Relaxed structures from a DFT study of interstitial Cr at the 90° Shockley partial in Si (Fd-3m)

They can include metastable forms and reference structures, such as a clean host or a free molecule. Learned potentials proposed many of the starting structures, and made any amorphous part.

The defect in the dipole's cell (CrSi576, net moment 4 μB), relaxed in r2SCAN:
577
Lattice="18.8602 -18.9094 0.0129 21.0645 18.9094 -0.0214 0 0 15.3992" pbc="T T T"
Si 19.642 -16.15 0.018
Si 21.831 -15.348 0.019
Si 15.07 -12.997 0.014
Si 21.738 -12.991 0.013
Si 17.291 -12.205 0.016
Si 23.924 -12.161 0.011
Si 10.551 -9.862 0.017
Si 17.257 -9.841 0.012
Si 23.896 -9.819 0.007
Si 19.481 -9.058 0.011
Si 19.508 -6.699 0.011
Si 26.117 -6.697 -0.001
Si 28.341 -5.952 0.018
Si 8.263 -5.88 0.01
Si 15.067 -5.898 0.005
Si 21.733 -5.91 0.007
Si 21.83 -3.554 0.008
Si 28.374 -3.601 0.038
Si 15.167 -3.533 0.004
Si 3.682 -2.756 0.02
Si 17.437 -2.759 0.004
Si 24.061 -2.767 0.001
Si 17.741 -0.411 0.012
Si 1.084 0.397 0.029
Si 19.976 0.397 -0.006
Si 20.268 2.745 0.006
Si 34.015 2.709 0.014
Si 7.343 2.792 0.001
Si 13.75 2.894 0.016
Si 29.332 3.442 0.047
Si 22.514 3.547 0.006
Si 36.226 3.548 0.004
Si 15.961 3.602 0.006
Si 29.365 5.839 0.022
Si 16.021 5.938 0.009
Si 22.625 5.905 0.004
Si 31.61 6.648 0
Si 18.232 6.708 0.003
Si 24.866 6.686 0.007
Si 11.644 9.063 -0.01
Si 18.252 9.054 0.005
Si 24.898 9.051 0.003
Si 13.851 9.823 0.025
Si 20.46 9.848 -0.001
Si 27.132 9.833 0.014
Si 20.425 12.204 -0.004
Si 27.107 12.208 0.001
Si 16.025 12.934 -0.011
Si 22.633 12.996 -0.005
Si 22.539 15.354 -0.007
Si 18.107 16.132 -0.011
Si 3.35 -0.397 0.08
Si 7.633 0.429 0.071
Si 13.829 12.156 0.058
Si 30.654 -2.889 0.154
Si 13.354 0.611 0.262
Si 31.251 -0.589 0.713
Si 11.14 0.617 1.254
Si 33.427 -0.609 1.695
Si 11.722 -3.424 1.805
Si 10.583 2.868 1.759
Si 16.324 -16.146 1.942
Si 18.526 -15.346 1.944
Si 18.421 -12.99 1.938
Si 25.025 -12.958 1.922
Si 13.898 -12.253 1.938
Si 20.629 -12.201 1.936
Si 13.892 -9.862 1.929
Si 20.592 -9.846 1.932
Si 27.186 -9.817 1.907
Si 16.13 -9.064 1.939
Si 29.404 -9.094 1.925
Si 9.433 -9.037 1.943
Si 22.799 -9.047 1.934
Si 29.401 -6.772 1.939
Si 16.162 -6.689 1.94
Si 22.821 -6.699 1.931
Si 9.438 -6.634 1.93
Si 18.407 -5.911 1.937
Si 25.037 -5.919 1.926
Si 11.688 -5.823 1.869
Si 25.114 -3.57 1.925
Si 4.836 -3.533 1.949
Si 18.511 -3.549 1.94
Si 33.764 -2.91 1.937
Si 20.757 -2.754 1.931
Si 14.057 -2.702 1.908
Si 21.039 -0.405 1.914
Si 27.541 -0.413 1.93
Si 23.302 0.397 1.869
Si 37.711 0.404 1.913
Si 23.624 2.742 1.918
Si 4.078 2.761 1.934
Si 16.975 2.753 1.936
Si 32.736 3.39 1.93
Si 19.201 3.544 1.933
Si 25.91 3.505 1.919
Si 6.229 3.609 1.905
Si 12.718 3.729 1.921
Si 32.723 5.805 1.921
Si 19.304 5.899 1.929
Si 25.993 5.879 1.922
Si 12.739 6.037 1.93
Si 14.954 6.737 1.934
Si 21.527 6.698 1.928
Si 8.344 6.769 1.861
Si 28.271 9.034 1.937
Si 14.957 9.064 1.946
Si 21.56 9.057 1.927
Si 17.157 9.844 1.93
Si 23.784 9.849 1.926
Si 17.121 12.187 1.929
Si 23.758 12.213 1.923
Si 19.312 12.987 1.923
Si 25.982 13.01 1.926
Si 19.214 15.337 1.915
Si 21.399 16.143 1.916
Si 21.083 18.502 1.925
Si 31.595 -6.009 2.021
Si 27.327 -2.79 1.967
Si 7.06 -2.704 1.956
Si 14.534 -0.375 2.008
Si 4.482 0.415 2.001
Si 16.752 0.399 1.96
Si 30.388 2.651 2.026
Si 28.253 6.636 1.96
Si 31.582 -3.68 2.122
Si 6.795 -0.338 2.107
Si 29.798 0.347 2.318
Si 11.238 -0.341 3.462
Si 34.28 0.352 3.712
Si 9.472 3.684 3.694
Si 26.086 -9.07 3.839
Si 12.776 -9.03 3.846
Si 12.792 -6.631 3.824
Si 24.061 -2.762 3.849
Si 10.662 -2.648 3.753
Si 24.277 -0.409 3.825
Si 36.584 -0.418 3.792
Si 1.104 0.405 3.846
Si 26.481 0.406 3.822
Si 33.989 2.714 3.832
Si 13.692 2.782 3.827
Si 22.527 3.542 3.845
Si 36.214 3.536 3.837
Si 22.635 5.905 3.847
Si 9.452 6.009 3.763
Si 24.879 6.69 3.844
Si 24.915 9.064 3.845
Si 20.416 12.193 3.848
Si 27.15 12.255 3.846
Si 22.623 12.986 3.846
Si 22.521 15.342 3.841
Si 18.115 16.144 3.842
Si 19.648 -16.146 3.869
Si 21.834 -15.343 3.87
Si 15.065 -13.009 3.859
Si 21.734 -12.993 3.862
Si 17.288 -12.214 3.861
Si 23.926 -12.195 3.857
Si 10.55 -9.867 3.862
Si 17.259 -9.851 3.858
Si 23.886 -9.852 3.855
Si 19.483 -9.063 3.857
Si 19.513 -6.705 3.856
Si 26.084 -6.743 3.851
Si 28.298 -6.037 3.854
Si 15.052 -5.872 3.863
Si 21.736 -5.908 3.855
Si 8.325 -5.801 3.864
Si 28.319 -3.729 3.869
Si 21.837 -3.555 3.85
Si 34.826 -3.619 3.892
Si 15.126 -3.496 3.869
Si 8.314 -3.387 3.854
Si 3.657 -2.765 3.864
Si 17.416 -2.746 3.866
Si 3.337 -0.405 3.87
Si 17.725 -0.398 3.921
Si 13.436 0.424 3.9
Si 19.993 0.395 3.872
Si 20.279 2.745 3.854
Si 26.992 2.723 3.878
Si 7.298 2.894 3.856
Si 15.909 3.551 3.856
Si 29.362 5.827 3.912
Si 15.999 5.904 3.858
Si 31.611 6.639 3.854
Si 18.214 6.686 3.852
Si 11.645 6.774 3.851
Si 18.242 9.036 3.851
Si 11.638 9.094 3.859
Si 13.857 9.815 3.877
Si 20.449 9.838 3.851
Si 27.154 9.863 3.854
Si 13.842 12.139 3.911
Si 16.024 12.949 3.865
Si 30.45 -2.863 4.038
Si 29.328 3.428 3.978
Si 7.707 0.604 4.123
Si 29.892 -0.613 4.529
Si 9.911 0.608 5.123
Si 27.687 -0.612 5.532
Si 10.45 2.852 5.627
Si 11.712 -3.434 5.738
Si 33.413 -0.434 5.722
Si 37.705 0.397 5.713
Si 8.357 6.748 5.714
Si 21.108 18.51 5.746
Si 16.301 -16.154 5.788
Si 18.509 -15.356 5.793
Si 18.412 -12.998 5.79
Si 25.023 -12.944 5.796
Si 13.94 -12.206 5.784
Si 20.621 -12.209 5.788
Si 20.583 -9.854 5.786
Si 13.913 -9.831 5.77
Si 27.192 -9.828 5.76
Si 16.147 -9.05 5.781
Si 22.791 -9.061 5.779
Si 29.397 -9.064 5.793
Si 9.432 -9.045 5.789
Si 16.176 -6.684 5.777
Si 22.808 -6.715 5.781
Si 29.392 -6.74 5.802
Si 9.436 -6.644 5.785
Si 31.598 -6.002 5.843
Si 18.419 -5.909 5.78
Si 25.018 -5.943 5.776
Si 11.682 -5.831 5.762
Si 18.526 -3.552 5.778
Si 25.075 -3.608 5.779
Si 4.821 -3.55 5.78
Si 27.283 -2.893 5.771
Si 20.772 -2.754 5.778
Si 33.701 -2.796 5.786
Si 7.03 -2.707 5.77
Si 14.018 -2.696 5.817
Si 21.06 -0.406 5.789
Si 4.32 0.408 5.822
Si 16.592 0.405 5.844
Si 23.293 0.406 5.774
Si 16.962 2.746 5.783
Si 4.081 2.772 5.783
Si 23.605 2.753 5.779
Si 19.197 3.537 5.775
Si 25.874 3.539 5.783
Si 32.857 3.512 5.789
Si 6.238 3.63 5.8
Si 12.664 3.583 5.753
Si 12.706 5.929 5.761
Si 19.302 5.896 5.776
Si 25.977 5.902 5.779
Si 32.783 5.885 5.776
Si 14.92 6.693 5.783
Si 21.529 6.689 5.773
Si 28.233 6.668 5.807
Si 14.939 9.033 5.798
Si 21.56 9.049 5.773
Si 28.262 9.053 5.785
Si 17.148 9.812 5.777
Si 23.784 9.837 5.771
Si 17.124 12.153 5.776
Si 23.754 12.201 5.768
Si 19.308 12.985 5.772
Si 25.975 12.995 5.77
Si 19.219 15.343 5.769
Si 21.406 16.147 5.768
Si 31.575 -3.679 5.902
Si 6.529 -0.373 5.883
Si 14.27 -0.336 5.945
Si 30.635 2.683 5.888
Si 31.228 0.374 6.165
Si 9.817 -0.372 7.309
Si 26.764 0.343 7.539
Si 10.411 -2.68 7.595
Si 24.445 -0.411 7.639
Si 34.515 0.372 7.608
Si 9.468 3.676 7.586
Si 9.443 5.999 7.64
Si 19.642 -16.15 7.719
Si 21.83 -15.348 7.719
Si 15.07 -12.996 7.715
Si 21.738 -12.991 7.713
Si 17.292 -12.203 7.716
Si 23.923 -12.161 7.712
Si 10.55 -9.861 7.716
Si 17.259 -9.839 7.712
Si 23.895 -9.82 7.707
Si 12.785 -9.051 7.697
Si 19.483 -9.055 7.711
Si 26.103 -9.038 7.684
Si 12.814 -6.667 7.674
Si 19.512 -6.695 7.71
Si 26.12 -6.698 7.699
Si 8.262 -5.881 7.709
Si 15.068 -5.898 7.704
Si 21.738 -5.904 7.707
Si 28.332 -5.928 7.721
Si 28.375 -3.582 7.731
Si 34.807 -3.635 7.686
Si 8.188 -3.508 7.698
Si 15.167 -3.533 7.704
Si 21.842 -3.546 7.708
Si 3.683 -2.756 7.72
Si 17.438 -2.759 7.703
Si 24.074 -2.751 7.7
Si 17.74 -0.41 7.711
Si 36.724 -0.412 7.665
Si 1.085 0.397 7.733
Si 19.975 0.397 7.692
Si 20.267 2.746 7.705
Si 27.026 2.701 7.666
Si 34.016 2.708 7.715
Si 7.343 2.791 7.7
Si 13.75 2.893 7.715
Si 29.332 3.439 7.744
Si 22.515 3.546 7.704
Si 36.225 3.549 7.705
Si 15.961 3.602 7.705
Si 29.365 5.836 7.72
Si 16.021 5.937 7.707
Si 22.624 5.904 7.703
Si 31.61 6.648 7.699
Si 11.648 6.74 7.681
Si 18.232 6.707 7.702
Si 24.865 6.686 7.705
Si 11.643 9.063 7.689
Si 18.253 9.053 7.705
Si 24.897 9.051 7.702
Si 13.85 9.823 7.723
Si 20.46 9.848 7.698
Si 27.132 9.831 7.713
Si 20.426 12.203 7.697
Si 27.107 12.207 7.7
Si 16.02 12.939 7.689
Si 22.634 12.996 7.695
Si 22.54 15.354 7.693
Si 18.104 16.133 7.69
Si 3.351 -0.398 7.782
Si 7.633 0.429 7.771
Si 13.826 12.156 7.755
Si 30.589 -2.853 7.857
Si 13.353 0.611 7.961
Si 31.132 -0.609 8.35
Si 11.14 0.616 8.953
Si 33.333 -0.606 9.363
Si 11.721 -3.424 9.505
Si 10.583 2.868 9.458
Si 16.323 -16.147 9.643
Si 18.525 -15.346 9.644
Si 18.421 -12.99 9.638
Si 25.025 -12.959 9.622
Si 13.896 -12.254 9.638
Si 20.629 -12.199 9.636
Si 13.891 -9.862 9.629
Si 20.593 -9.844 9.632
Si 27.185 -9.819 9.605
Si 16.13 -9.064 9.639
Si 29.403 -9.096 9.624
Si 9.433 -9.038 9.642
Si 22.801 -9.043 9.633
Si 29.396 -6.776 9.629
Si 16.163 -6.689 9.64
Si 22.826 -6.693 9.631
Si 9.437 -6.635 9.63
Si 18.408 -5.91 9.636
Si 25.041 -5.909 9.624
Si 11.687 -5.823 9.568
Si 25.128 -3.556 9.626
Si 4.837 -3.534 9.649
Si 18.512 -3.548 9.639
Si 33.745 -2.896 9.628
Si 20.76 -2.753 9.629
Si 14.057 -2.702 9.607
Si 21.04 -0.403 9.611
Si 27.608 -0.421 9.578
Si 23.305 0.395 9.557
Si 37.705 0.401 9.618
Si 23.624 2.742 9.618
Si 4.078 2.761 9.633
Si 16.974 2.753 9.636
Si 32.733 3.389 9.631
Si 19.201 3.543 9.632
Si 25.912 3.505 9.609
Si 6.229 3.608 9.604
Si 12.718 3.729 9.62
Si 32.721 5.804 9.621
Si 19.304 5.898 9.628
Si 25.991 5.878 9.619
Si 12.739 6.036 9.629
Si 14.955 6.735 9.632
Si 21.527 6.697 9.627
Si 8.343 6.767 9.561
Si 28.27 9.033 9.637
Si 14.957 9.062 9.642
Si 21.56 9.057 9.626
Si 17.156 9.844 9.628
Si 23.784 9.849 9.625
Si 17.12 12.187 9.625
Si 23.759 12.213 9.623
Si 19.311 12.987 9.622
Si 25.982 13.01 9.626
Si 19.213 15.338 9.613
Si 21.398 16.143 9.615
Si 21.079 18.501 9.628
Si 31.59 -6.015 9.717
Si 27.343 -2.779 9.657
Si 7.06 -2.705 9.656
Si 14.534 -0.375 9.707
Si 4.483 0.414 9.701
Si 16.751 0.399 9.659
Si 30.385 2.654 9.728
Si 28.252 6.635 9.658
Si 31.573 -3.69 9.784
Si 6.796 -0.338 9.806
Si 29.806 0.35 10.003
Si 11.239 -0.341 11.162
Si 34.239 0.333 11.384
Si 26.468 0.42 11.43
Si 9.472 3.684 11.393
Si 26.086 -9.07 11.537
Si 12.776 -9.03 11.546
Si 26.085 -6.742 11.547
Si 12.792 -6.632 11.524
Si 28.3 -6.041 11.549
Si 24.061 -2.76 11.544
Si 10.662 -2.648 11.453
Si 24.271 -0.407 11.52
Si 36.559 -0.42 11.488
Si 1.105 0.404 11.545
Si 33.982 2.701 11.53
Si 13.692 2.782 11.526
Si 22.528 3.541 11.545
Si 36.208 3.53 11.536
Si 22.635 5.905 11.547
Si 9.452 6.008 11.462
Si 24.879 6.69 11.542
Si 18.242 9.036 11.549
Si 24.914 9.064 11.545
Si 20.416 12.193 11.547
Si 27.15 12.255 11.546
Si 22.623 12.986 11.546
Si 22.521 15.342 11.54
Si 18.111 16.145 11.537
Si 19.648 -16.147 11.569
Si 21.834 -15.343 11.569
Si 15.061 -13.013 11.558
Si 21.734 -12.993 11.561
Si 17.285 -12.217 11.561
Si 23.926 -12.195 11.556
Si 10.549 -9.867 11.563
Si 17.258 -9.852 11.558
Si 23.886 -9.852 11.554
Si 19.482 -9.064 11.557
Si 19.513 -6.705 11.556
Si 15.052 -5.872 11.563
Si 21.736 -5.908 11.554
Si 8.325 -5.802 11.563
Si 28.324 -3.733 11.557
Si 21.837 -3.554 11.551
Si 34.822 -3.616 11.573
Si 15.126 -3.496 11.569
Si 8.314 -3.387 11.554
Si 3.657 -2.766 11.564
Si 17.416 -2.746 11.565
Si 3.337 -0.406 11.569
Si 17.725 -0.397 11.62
Si 13.436 0.424 11.6
Si 19.993 0.395 11.571
Si 20.279 2.745 11.554
Si 26.989 2.73 11.574
Si 7.298 2.893 11.556
Si 15.909 3.551 11.556
Si 29.36 5.83 11.614
Si 15.998 5.904 11.558
Si 31.609 6.639 11.554
Si 18.214 6.685 11.552
Si 11.645 6.772 11.55
Si 11.639 9.092 11.555
Si 13.859 9.81 11.574
Si 20.449 9.837 11.551
Si 27.153 9.863 11.554
Si 13.844 12.132 11.602
Si 16.022 12.951 11.56
Si 30.46 -2.874 11.717
Si 29.325 3.432 11.676
Si 7.707 0.604 11.823
Si 29.896 -0.625 12.211
Si 9.912 0.608 12.823
Si 27.633 -0.617 13.131
Si 10.45 2.852 13.326
Si 11.712 -3.434 13.438
Si 33.4 -0.449 13.419
Si 37.699 0.395 13.401
Si 8.357 6.747 13.413
Si 21.105 18.509 13.441
Si 16.3 -16.156 13.485
Si 18.508 -15.358 13.492
Si 18.411 -13 13.489
Si 25.023 -12.945 13.495
Si 13.937 -12.21 13.483
Si 20.62 -12.21 13.488
Si 20.582 -9.855 13.485
Si 13.911 -9.834 13.47
Si 27.191 -9.829 13.457
Si 16.145 -9.052 13.481
Si 22.79 -9.063 13.478
Si 29.398 -9.07 13.492
Si 9.432 -9.044 13.489
Si 16.175 -6.686 13.477
Si 22.805 -6.717 13.48
Si 29.397 -6.747 13.491
Si 9.437 -6.644 13.485
Si 31.605 -6.018 13.537
Si 18.417 -5.911 13.48
Si 25.017 -5.948 13.472
Si 11.682 -5.831 13.462
Si 4.821 -3.55 13.479
Si 18.523 -3.554 13.478
Si 25.065 -3.614 13.478
Si 27.278 -2.906 13.459
Si 20.769 -2.755 13.477
Si 33.711 -2.806 13.48
Si 7.03 -2.707 13.47
Si 14.019 -2.696 13.517
Si 21.057 -0.408 13.489
Si 4.321 0.408 13.521
Si 16.593 0.405 13.544
Si 23.288 0.408 13.469
Si 16.963 2.747 13.483
Si 4.081 2.772 13.482
Si 23.604 2.755 13.481
Si 19.197 3.537 13.476
Si 25.87 3.543 13.479
Si 32.854 3.506 13.486
Si 6.238 3.63 13.499
Si 12.664 3.583 13.453
Si 12.707 5.929 13.461
Si 19.302 5.896 13.476
Si 25.978 5.906 13.478
Si 32.78 5.881 13.475
Si 14.92 6.693 13.483
Si 21.529 6.689 13.473
Si 28.232 6.672 13.508
Si 14.94 9.033 13.498
Si 21.56 9.049 13.473
Si 28.262 9.055 13.486
Si 17.148 9.813 13.475
Si 23.784 9.837 13.472
Si 17.124 12.154 13.47
Si 23.754 12.201 13.468
Si 19.308 12.985 13.47
Si 25.975 12.995 13.469
Si 19.217 15.342 13.465
Si 21.405 16.146 13.466
Si 31.589 -3.698 13.572
Si 6.53 -0.373 13.582
Si 14.271 -0.335 13.645
Si 30.626 2.682 13.59
Si 31.204 0.368 13.883
Si 9.818 -0.371 15.008
Si 26.692 0.376 15.238
Si 10.412 -2.68 15.295
Cr 28.918 -0.982 15.263
Si 24.41 -0.429 15.343
Si 34.523 0.376 15.29
Si 9.468 3.676 15.286
Si 9.444 5.999 15.34
Si 12.784 -9.051 15.397
Si 26.105 -9.039 15.384
Si 12.814 -6.667 15.374
Si 34.812 -3.642 15.383
Si 8.188 -3.507 15.397
Si 36.731 -0.413 15.358
Si 27.022 2.72 15.369
Si 11.649 6.74 15.381
